Relaxed crystal structures

VMo2 (C2/m), relaxed in r2SCAN:
{"group": "C2/m", "cell": {"a": 9.28, "b": 4.362, "c": 5.341, "beta": 124.88}, "sites": [["V", "4i", 0.1678, 0, 0.2546], ["Mo", "4i", 0.1666, 0, 0.7497], ["Mo", "4i", 0.4999, 0, 0.7527]]}

V2Mn3Al (P-3m1), no spin, relaxed in r2SCAN:
{"group": "P-3m1", "cell": {"a": 4.049, "c": 4.943}, "sites": [["Al", "1a", 0, 0, 0], ["Mn", "1b", 0, 0, 0.5], ["Mn", "2d", "1/3", "2/3", 0.8151], ["V", "2d", "1/3", "2/3", 0.3218]]}

V2Mn3Al (P-3m1), relaxed in LDA:
{"group": "P-3m1", "cell": {"a": 4.001, "c": 4.883}, "sites": [["Al", "1a", 0, 0, 0], ["Mn", "1b", 0, 0, 0.5], ["Mn", "2d", "1/3", "2/3", 0.8131], ["V", "2d", "1/3", "2/3", 0.3228]]}

V3Mn6AlSi2 (Immm), relaxed in r2SCAN:
{"group": "Immm", "cell": {"a": 4.223, "b": 12.67, "c": 5.987}, "sites": [["Al", "2a", 0, 0, 0], ["Si", "4g", 0, 0.333, 0], ["V", "2c", 0.5, 0.5, 0], ["V", "4h", 0, 0.3322, 0.5], ["Mn", "4j", 0.5, 0, 0.2533], ["Mn", "8l", 0, 0.1678, 0.2511]]}

Hf2VMn3 (P63/mmc), relaxed in r2SCAN:
{"group": "P6_3/mmc", "cell": {"a": 5.233, "c": 7.888}, "sites": [["Hf", "4f", "1/3", "2/3", 0.0608], ["V", "2a", 0, 0, 0], ["Mn", "6h", 0.8294, 0.6588, 0.25]]}

ZrTiVMn3 (P63mc), relaxed in r2SCAN:
{"group": "P6_3mc", "cell": {"a": 5.221, "c": 7.776}, "sites": [["Zr", "2b", "1/3", "2/3", 0.06], ["Ti", "2b", "1/3", "2/3", 0.438], ["V", "2a", 0, 0, -0.0061], ["Mn", "6c", 0.8295, 0.1705, 0.2432]]}

ScNbVMn3 (P63mc), relaxed in r2SCAN:
{"group": "P6_3mc", "cell": {"a": 5.205, "c": 7.792}, "sites": [["Sc", "2b", "1/3", "2/3", 0.06], ["Nb", "2b", "1/3", "2/3", 0.4393], ["V", "2a", 0, 0, -0.0025], ["Mn", "6c", 0.8297, 0.1703, 0.2454]]}

Nb2VMn3 (P63/mmc), relaxed in r2SCAN:
{"group": "P6_3/mmc", "cell": {"a": 5.023, "c": 7.995}, "sites": [["Nb", "4f", "1/3", "2/3", 0.0682], ["V", "2a", 0, 0, 0], ["Mn", "6h", 0.8285, 0.657, 0.25]]}

ZrTiVMn3 (P63mc), relaxed in LDA:
{"group": "P6_3mc", "cell": {"a": 4.863, "c": 7.693}, "sites": [["Zr", "2b", "1/3", "2/3", 0.063], ["Ti", "2b", "1/3", "2/3", 0.4373], ["V", "2a", 0, 0, -0.0022], ["Mn", "6c", 0.8279, 0.1721, 0.2485]]}

ZrTiVMn3 (R3m), relaxed in r2SCAN:
{"group": "R3m", "cell": {"a": 5.226, "c": 11.916}, "sites": [["Zr", "3a", 0, 0, 0.3755], ["Ti", "3a", 0, 0, 0.6214], ["V", "3a", 0, 0, -0.0018], ["Mn", "9b", 0.4997, 0.5003, 0.4978]]}

ZrTiVMn3 (P4mm), relaxed in r2SCAN:
{"group": "P4mm", "cell": {"a": 3.061, "c": 10.154}, "sites": [["V", "1a", 0, 0, 0], ["Zr", "1a", 0, 0, 0.3388], ["Ti", "1a", 0, 0, 0.6957], ["Mn", "1b", 0.5, 0.5, 0.1388], ["Mn", "1b", 0.5, 0.5, 0.5386], ["Mn", "1b", 0.5, 0.5, 0.8566]]}
